Relaxed crystal structures

MgZnSn2As4 (I-4), relaxed in HSEsol:
{"group": "I-4", "cell": {"a": 5.926, "c": 11.782}, "sites": [["Mg", "2a", 0, 0, 0], ["Zn", "2c", 0, 0.5, 0.25], ["Sn", "2b", 0, 0, 0.5], ["Sn", "2d", 0, 0.5, 0.75], ["As", "8g", 0.2401, 0.2591, 0.1288]]}
